Relaxed structures: amorphous Si65Y18Ca17 oxynitride with 47% N

A learned potential made each cell by melting and quenching, and DFT then relaxed it at 0 K.

A cell of the glass, with its volume free (Ca7N27O31Si27Y7), relaxed in r2SCAN+rVV10:
99
Lattice="10.8092 0 0 0 10.8092 0 0 0 10.8092" pbc="T T T"
O 2.767 3.073 0.048
Ca 9.497 6.684 0.115
Si 3.423 4.609 0.216
O 5.344 6.956 0.317
N 4.883 9.529 0.396
N 0.326 4.953 0.459
O 7.657 5.243 0.574
N 5.072 4.197 0.673
Si 6.274 10.431 0.656
Ca 8.023 2.496 1.193
O 7.61 9.641 1.206
Si 9.244 10.086 1.22
N 5.884 1.071 1.411
Y 0.604 1.899 1.357
Si 4.878 8.152 1.352
O 1.66 10.708 1.488
O 2.79 5.05 1.652
O 3.312 7.843 1.76
Si 1.119 5.011 1.919
O 10.134 8.854 1.899
N 9.569 0.807 1.999
Si 4.921 3.905 2.399
O 9.16 6.561 2.37
O 6.575 3.779 2.633
Y 7.091 6.079 2.63
N 0.965 6.666 2.572
Si 4.84 1.093 2.734
O 5.846 7.991 2.682
N 4.033 2.579 2.878
Si 10.316 7.593 2.928
N 0.732 3.74 3.001
Si 2.367 7.513 3.041
Si 2.089 10.487 3.031
O 3.722 10.717 2.995
O 4.792 5.227 3.44
O 8.238 2.356 3.568
Si 8.984 0.877 3.672
O 1.935 8.973 3.656
O 8.184 10.326 3.663
N 1.16 0.711 3.974
O 5.793 0.778 4.064
Si 7.248 3.522 4.167
Y 2.391 2.598 4.436
O 3.126 6.947 4.374
Y 10.231 5.159 4.495
Y 6.481 9.44 4.516
N 7.939 5.002 4.578
N 10.278 7.559 4.576
Si 3.948 5.583 4.843
O 2.816 4.511 5.237
N 6.082 3.147 5.305
N 9.58 1.118 5.361
Si 0.386 0.473 5.483
Si 5.553 1.574 5.52
Si 9.884 8.611 5.814
N 3.977 1.23 5.919
N 8.214 9.051 5.929
N 4.949 8.748 6.112
N 0.339 9.737 6.178
N 4.768 5.843 6.291
O 6.802 0.798 6.375
Y 2.453 8.658 6.376
O 0.137 5.153 6.486
O 1.361 1.383 6.573
Si 8.391 1.411 6.675
Y 6.925 4.677 6.743
Si 5.306 7.324 6.865
Si 2.963 1.005 7.244
O 6.946 6.957 7.156
N 8.364 3.034 7.268
N 9.708 7.599 7.333
Si 8.096 8.126 7.303
Ca 2.645 4.873 7.523
Si 0.002 6.348 7.57
O 1.515 7.014 7.59
Ca 5.293 9.986 8.035
N 2.84 10.255 7.987
N 8.738 0.793 8.274
N 3.371 2.223 8.388
O 4.809 7.609 8.481
Ca 0.228 10.757 8.47
O 7.608 8.985 8.626
Si 8.469 2.558 8.921
O 1.155 3.674 8.9
O 10.212 5.596 8.955
O 6.086 5.446 9.208
Si 8.253 10.352 9.339
Si 2.128 2.467 9.447
Si 4.82 6.452 9.641
N 3.399 5.591 9.693
N 7.01 3.004 9.786
Si 10.697 4.232 9.844
O 6.782 0.126 9.929
O 1.335 1.179 10.02
N 9.662 2.931 10.081
Ca 5.009 2.014 10.199
N 9.564 10.033 10.347
Si 6.553 4.475 10.465
Ca 2.652 9.882 10.489

A cell of the glass, with its volume free (Ca7N28O31Si27Y8), relaxed in r2SCAN+rVV10:
101
Lattice="11.0542 0 0 0 11.0542 0 0 0 11.0542" pbc="T T T"
N 8.25 10.507 0.076
Si 6.525 10.834 0.201
Ca 1.292 10.052 0.536
N 10.609 7.568 0.651
O 2.319 8.1 0.767
O 8.211 5.966 0.935
Ca 10.652 2.256 0.98
Y 4.127 1.065 1.149
Si 6.613 6.317 1.37
Si 9.66 6.529 1.547
Si 8.977 10.992 1.582
O 10.602 10.992 1.622
O 5.888 10.811 1.744
N 6.647 7.955 1.768
O 8.533 1.485 1.904
N 10.669 5.264 2.06
Y 1.576 6.68 2.128
O 2.706 10.923 2.33
O 3.211 4.334 2.501
N 5.917 5.458 2.642
N 5.068 2.452 2.746
Si 4.896 4.202 2.933
O 9.198 7.463 2.87
Si 7.809 8.457 2.879
N 8.362 10.075 2.857
N 0.631 2.873 3.155
Y 7.015 0.947 3.428
N 1.277 8.69 3.45
Si 10.884 4.453 3.468
Si 2.14 3.69 3.58
O 3.166 6.923 3.747
Si 2.177 10.222 3.703
Y 5.08 7.92 3.875
Y 10.384 9.651 3.871
Si 4.445 2.419 4.346
N 1.284 4.996 4.296
O 2.807 2.456 4.426
O 9.559 4.283 4.387
N 7.245 8.145 4.433
N 0.989 0.16 4.496
Si 0.415 1.709 4.463
O 7.452 2.886 4.505
O 9.781 1.589 4.556
O 4.788 4.027 4.633
Ca 7.414 5.618 4.706
Si 2.334 8.025 4.689
N 3.358 9.472 4.768
Si 8.951 2.925 5.103
O 5.066 1.311 5.292
Si 1.556 5.597 5.934
Si 8.138 8.42 5.862
N 9.659 9.224 5.922
O 0.465 2.466 5.97
N 1.606 7.258 6.009
O 7.808 0.628 6.1
N 5.089 7.112 6.148
O 8.537 6.854 6.345
O 10.995 5.149 6.638
Ca 3.639 11.012 6.645
Y 6.579 2.569 6.669
O 8.854 3.152 6.69
O 6.524 4.832 6.67
Ca 10.086 0.384 6.797
N 2.26 4.388 6.924
N 6.94 9.23 6.857
Si 0.714 3.694 7.024
Y 10.578 7.487 7.098
Si 5.425 5.86 7.28
Si 5.653 8.244 7.303
Si 7.192 10.83 7.366
N 5.9 0.67 7.947
O 4.532 9.299 7.977
Ca 8.357 5.182 8.105
N 1.675 0.792 8.197
O 8.506 10.691 8.42
N 6.248 7.075 8.481
O 0.413 3.237 8.565
N 4.478 5.261 8.584
O 6.572 3.093 8.793
O 4.027 2.098 9.146
N 9.555 7.071 9.057
Si 5.741 1.777 9.239
Y 2.751 4.096 9.186
Si 0.629 1.682 9.268
Si 2.795 0.947 9.493
O 1.166 7.784 9.456
Si 5.074 6.472 9.608
Si 4.395 9.384 9.656
N 10.182 1.216 9.815
Si 9.359 10.821 9.823
N 3.973 7.742 9.923
O 10.443 9.562 9.868
Si 10.632 7.849 10.06
Ca 7.695 8 10.242
N 3.393 10.606 10.233
O 5.933 9.584 10.281
Si 2.427 7.289 10.419
N 1.795 1.91 10.59
O 2.321 5.691 10.704
N 5.931 1.257 10.796
O 5.88 6.055 10.97

A cell of the glass, with its volume free (Ca7N27O31Si27Y7), relaxed in r2SCAN+rVV10:
99
Lattice="10.8422 0 0 0 10.8422 0 0 0 10.8422" pbc="T T T"
O 3.539 1.095 0.086
N 6.15 1.332 0.144
N 10.548 6.914 0.096
N 1.682 4.774 0.15
Si 4.704 2.2 0.503
Si 2.09 0.578 0.739
N 8.454 0.208 0.817
Y 3.888 5.474 1.007
O 8.222 8.283 0.964
O 8.217 2.989 1.114
Si 0.418 5.751 1.062
Y 0.968 8.592 1.131
Si 7.489 1.545 1.257
N 1.201 1.847 1.313
Si 1.254 3.474 1.292
N 4.241 8.169 1.35
N 10.587 4.261 1.636
Si 8.634 9.648 1.83
N 2.383 10.255 2.109
O 4.726 2.338 2.152
Si 9.004 3.955 2.235
O 8.304 5.391 2.346
N 1.387 6.541 2.265
Si 3.957 9.474 2.329
Y 6.829 6.844 2.352
N 10.218 9.477 2.378
O 5.276 5.447 2.528
O 5.069 10.621 2.492
O 2.282 4.026 2.592
N 7.126 1.353 2.947
O 7.476 9.388 3.007
Si 5.444 1.231 3.15
Si 1.774 5.411 3.501
N 9.083 3.103 3.729
Si 2.192 10.195 3.852
Ca 0.504 2.474 3.982
O 3.546 9.209 3.964
Si 10.224 9.776 4.039
Si 8.39 1.586 4.12
O 2.281 0.951 4.276
Ca 4.919 4.169 4.257
N 9.674 0.498 4.414
O 0.682 4.754 4.536
O 3.046 5.808 4.473
N 6.701 7.368 4.6
Si 7.476 8.885 4.608
N 4.932 1.71 4.671
N 9.185 8.664 4.828
N 0.961 9.508 4.779
Si 3.418 1.483 5.326
Ca 4.364 7.546 5.487
O 7.792 1.767 5.692
O 6.905 9.949 5.719
Y 8.723 3.941 5.802
N 6.59 4.63 5.827
O 2.789 2.867 6.019
Si 7.039 6.257 5.958
Si 9.489 7.707 6.185
N 8.776 6.196 6.326
O 3.625 0.352 6.44
Ca 1.872 5.227 6.374
O 0.287 7.497 6.434
Si 1.151 8.949 6.467
Y 5.923 0.947 6.685
Y 9.262 0.125 6.78
O 10.284 2.222 6.84
N 2.683 8.565 7.017
O 6.19 6.97 7.16
O 3.774 6.309 7.306
O 9.036 8.724 7.368
N 0.591 10.084 7.599
O 4.714 2.496 7.741
Si 3.134 2.812 7.731
O 1.863 1.797 8.229
Si 2.925 7.348 8.164
Si 0.188 2.343 8.301
Ca 5.282 4.964 8.313
Ca 7.09 8.517 8.321
Y 3.001 10.45 8.409
N 2.952 4.249 8.46
Ca 9.994 6.131 8.507
O 5.117 10.841 8.608
N 0.198 4.022 8.651
O 1.623 6.447 8.781
N 7.66 0.129 8.906
N 10.274 1.013 9.252
Si 1.623 4.743 9.285
Si 0.287 10.301 9.26
O 3.634 8.251 9.405
O 8.285 7.073 9.519
Si 6.206 0.057 9.807
Si 8.962 0.126 10.006
N 9.846 9.421 10.049
N 1.601 10.298 10.345
O 5.293 6.573 10.387
O 5.941 9.298 10.355
Si 9.21 7.86 10.55
Si 4.817 8.105 10.614
O 4.566 3.678 10.774

A cell of the glass, with its volume free (Ca7N28O31Si27Y8), relaxed in r2SCAN+rVV10:
101
Lattice="10.7398 0 0 0 10.7398 0 0 0 10.7398" pbc="T T T"
Si 9.46 0.141 0.174
Ca 2.758 9.657 0.347
O 9.876 6.753 0.392
N 7.261 7.142 0.426
Si 8.527 2.996 0.528
O 6.944 3.342 0.504
N 0.447 10.632 0.458
O 8.724 9.515 0.731
Ca 0.647 3.036 0.782
O 2.938 3.065 0.779
O 4.428 5.261 0.907
N 8.927 1.467 1.045
N 4.757 1.224 1.161
O 9.348 4.122 1.339
O 2.012 7.72 1.315
Si 5.705 10.578 1.279
O 1.64 5.102 1.395
Si 3.116 4.517 1.552
O 4.607 9.333 1.849
Ca 5.468 6.965 1.92
Si 0.657 0.101 2.205
Y 8.865 6.111 2.368
O 6.781 10.601 2.414
Y 5.892 3.657 2.456
O 1.905 9.842 2.64
O 6.873 5.441 2.719
N 1.098 1.624 2.808
Si 1.842 8.171 2.843
N 3.631 4.039 3.08
O 10.174 10.172 3.116
Ca 3.488 1.528 3.22
Ca 8.316 0.88 3.52
Si 4.508 9.171 3.517
N 8.573 8.035 3.695
N 0.482 7.655 3.817
N 3.269 8.003 3.798
O 5.83 8.251 3.837
Si 9.964 8.869 4.168
O 4.423 10.527 4.319
O 5.965 2.34 4.369
Si 0.799 1.973 4.452
Si 7.266 8.612 4.521
Si 3.106 4.432 4.615
O 10.062 5.144 4.585
N 9.937 2.32 4.858
O 1.969 3.169 5.006
Si 0.415 6.35 5.046
O 7.253 10.114 5.124
N 2.149 5.861 5.181
O 1.188 0.603 5.352
N 4.68 4.557 5.426
Si 2.945 7.496 5.421
Si 9.332 3.757 5.455
N 7.674 4.155 5.478
Si 6.116 3.466 5.595
O 9.862 9.507 5.672
O 7.204 7.722 5.965
Y 5.601 0.456 6.252
N 4.358 7.208 6.28
N 1.929 8.596 6.333
Si 1.863 10.315 6.451
O 3.352 0.226 6.644
N 10.593 6.797 6.587
Si 4.734 5.611 6.785
Y 8.335 5.92 6.845
Si 5.84 7.672 7.014
N 5.704 2.751 7.109
N 9.866 3.898 7.127
Ca 9.929 1.497 7.284
O 7.664 0.845 7.355
Y 8.376 9.559 7.357
Y 1.489 4.479 7.507
N 6.126 6.095 7.644
Si 1.002 7.67 7.564
N 6.046 9.149 7.719
O 2.911 2.469 7.79
O 3.827 4.764 7.882
N 1.401 0.13 8.072
Si 4.381 3.187 8.065
O 1.944 6.483 8.21
Si 3.035 0.842 8.306
N 4.742 0.505 8.625
Si 9.687 4.212 8.853
N 0.523 8.454 8.992
N 8.562 5.481 9.054
Si 5.146 9.66 9.077
N 9.547 0.047 9.181
Y 6.714 1.677 9.161
O 8.307 8.201 9.232
Si 0.362 10.095 9.273
N 0.504 4.342 9.463
O 8.843 2.93 9.565
O 3.99 8.697 9.6
N 4.86 3.037 9.651
Ca 5.999 5.172 9.9
O 2.754 1.124 9.988
Si 8.617 6.759 10.106
Y 1.162 6.459 10.381
N 6.294 9.949 10.448
Si 3.937 2.062 10.687
Si 7.538 8.778 10.67

A cell of the glass, with its volume free (Ca7N27O31Si27Y7), relaxed in r2SCAN+rVV10:
99
Lattice="10.7987 0 0 0 10.7987 0 0 0 10.7987" pbc="T T T"
N 4.938 0.659 0.021
Si 4.164 4.587 0.101
N 8.042 4.653 0.058
N 7.966 8.273 0.143
O 2.168 0.176 0.337
Ca 2.756 8.229 0.569
N 10.748 4.123 0.694
Si 1.401 5.001 0.753
N 10.559 9.683 0.948
O 10.533 1.538 1.097
Si 0.735 0.181 1.205
Si 9.258 4.791 1.212
O 4.749 9.048 1.38
Si 7.849 7.296 1.466
Si 5.165 10.612 1.513
O 9.35 6.421 1.623
Ca 6.672 3.841 1.73
O 4.437 4.342 1.711
O 6.577 6.269 1.655
N 6.687 0.222 2.177
Y 8.703 9.957 2.308
N 2.088 5.288 2.355
O 8.802 4.128 2.658
N 1.669 8.05 2.655
N 1.359 0.181 2.842
N 4.285 0.589 2.823
O 2.535 2.639 2.783
Si 3.242 4.101 2.849
O 7.824 7.983 2.972
Ca 5.429 7.666 3.173
Si 2.767 1.095 3.412
Si 1.481 6.573 3.378
Si 0.957 9.36 3.443
Si 5.85 0.893 3.501
O 6.098 2.554 3.608
O 10.164 9.192 3.834
Ca 10.05 2.251 3.957
Y 8.66 6.08 4.044
O 8.568 0.595 4.262
N 4.143 4.403 4.272
N 0.116 6.11 4.255
Si 5.67 3.682 4.742
O 6.734 4.948 4.653
O 2.731 6.717 4.73
O 4.074 8.988 4.758
N 6.056 0.197 5.067
N 2.777 1.158 5.108
N 1.542 9.366 5.109
O 1.849 4.402 5.452
Si 0.366 5.054 5.546
Si 3.278 5.179 5.542
N 6.279 8.001 5.458
Si 2.795 8.276 5.533
Si 7.724 0.401 5.647
O 10.096 3.853 5.612
Si 5.403 9.442 5.644
O 0.075 0.707 5.811
Si 1.643 0.187 5.888
Y 10.196 9.241 6.094
N 8.7 6.973 6.237
N 5.596 3.067 6.281
O 8.007 1.792 6.535
Si 7.506 8.195 6.606
N 8.067 9.834 6.647
Y 6.161 5.712 6.757
Y 4.232 1.223 6.881
N 3.989 5.535 6.961
O 0.347 5.944 6.978
O 5.019 9.947 7.13
N 2.784 8.023 7.168
Ca 10.59 2.384 7.427
Si 6.855 2.695 7.395
N 2.001 10.741 7.515
Si 9.728 6.621 7.555
O 6.83 7.672 8.045
O 1.757 3.863 8.1
N 7.336 4.194 8.061
O 10.101 8.1 8.114
Si 2.423 9.275 8.244
Y 2.384 6.148 8.435
N 6.197 1.558 8.503
O 9.339 5.702 8.845
Ca 6.458 9.909 8.932
N 3.516 1.859 9.172
Si 2.233 2.999 9.346
Si 8.519 4.219 9.284
O 3.653 9.766 9.338
N 9.388 2.781 9.384
O 1.586 8.441 9.388
Si 5.2 2 9.745
O 0.99 2.064 9.784
Ca 6.618 6.489 9.984
Si 3.387 0.38 10.11
O 4.317 6.058 10.263
O 5.323 3.525 10.369
Y 10.285 7.991 10.396
Si 10.49 2.621 10.622
N 2.579 4.062 10.658
O 1.227 6.408 10.774

A cell of the glass, with its volume free (Ca7N28O31Si27Y8), relaxed in r2SCAN+rVV10:
101
Lattice="11.0487 0 0 0 11.0487 0 0 0 11.0487" pbc="T T T"
Si 10.274 0.435 0.067
Si 5.162 0.729 0.083
N 0.827 10.364 0.079
Si 1.223 2.34 0.253
O 4.387 3.833 0.282
N 10.592 2.023 0.489
O 0.293 6.665 0.492
N 1.618 3.965 0.694
N 2.883 6.058 0.781
N 9.132 10.607 0.899
Si 2.296 11.001 0.878
Y 10.143 8.448 1.135
O 5.669 6.64 1.178
Si 4.072 7.188 1.206
Si 0.856 5.381 1.379
N 2.108 1.525 1.487
N 5.307 1.374 1.603
N 10.372 4.586 1.641
O 7.894 5.628 1.757
O 2.698 10.007 2.073
Y 3.876 2.966 2.352
Si 6.484 6.054 2.439
Si 8.689 10.679 2.51
Si 9.211 5.164 2.649
Y 10.695 2.661 2.848
N 3.816 7.692 2.83
N 0.811 8.336 2.915
O 1.273 5.685 3.021
N 9.016 9.096 3.036
Si 5.806 0.931 3.114
Si 2.477 8.742 3.072
O 5.611 4.939 3.198
N 9.654 0.785 3.45
N 7.235 0.08 3.478
O 7.014 7.235 3.508
O 8.723 3.931 3.597
N 9.752 6.563 3.558
Si 0.432 6.921 3.773
Si 8.576 7.79 3.948
O 4.613 0.085 4.048
O 5.728 2.318 3.984
Ca 5.4 8.829 4.277
Ca 0.147 10.266 4.32
Ca 3.577 5.797 4.405
Si 8.462 0.764 4.657
N 3.189 3.378 4.736
N 2.627 9.326 4.673
N 1.832 0.862 4.85
O 0.391 3.205 4.928
Y 6.947 4.06 4.987
Si 3.158 10.899 4.993
Si 1.793 2.472 5.33
O 0.917 6.933 5.353
O 7.84 1.94 5.562
N 8.435 8.044 5.652
O 9.056 10.653 5.713
O 5.684 5.756 5.763
Y 5.741 1.214 6.011
O 8.547 5.261 6.128
Si 3.634 3.581 6.405
Ca 10.859 4.914 6.393
Si 8.134 9.545 6.523
N 6.554 10.107 6.545
N 4.607 8.05 6.577
N 3.921 10.806 6.564
O 3.138 5.191 6.679
Y 2.261 8.502 6.741
Si 8.389 6.715 6.759
N 5.099 3.041 7.045
N 2.219 2.729 7.081
Si 5.509 6.662 7.101
Si 5.057 9.597 7.137
O 7.053 7.032 7.658
O 9.625 6.865 7.866
O 8.761 9.295 8.008
Si 3.284 5.741 8.253
O 2.283 7.015 8.29
O 1.685 10.221 8.321
O 0.096 4.03 8.464
N 4.925 5.956 8.537
Y 3.286 0.851 8.59
Si 1.541 3.312 8.615
O 4.762 9.743 8.748
Si 9.472 8.145 8.912
Y 5.6 3.733 9.295
N 2.746 4.481 9.25
O 10.994 8.662 9.253
O 10.251 0.178 9.443
Si 0.497 10.24 9.416
N 1.711 2.026 9.697
O 5.293 1.59 9.756
O 7.457 4.551 9.818
Ca 6.761 6.669 10.113
O 8.781 7.768 10.302
Ca 9.599 4.095 10.361
Ca 1.884 7.676 10.366
Si 4.627 9.596 10.389
N 3.596 10.967 10.776
N 4.109 8.164 10.894
Si 3.006 4.621 10.972
O 5.985 10.331 10.985
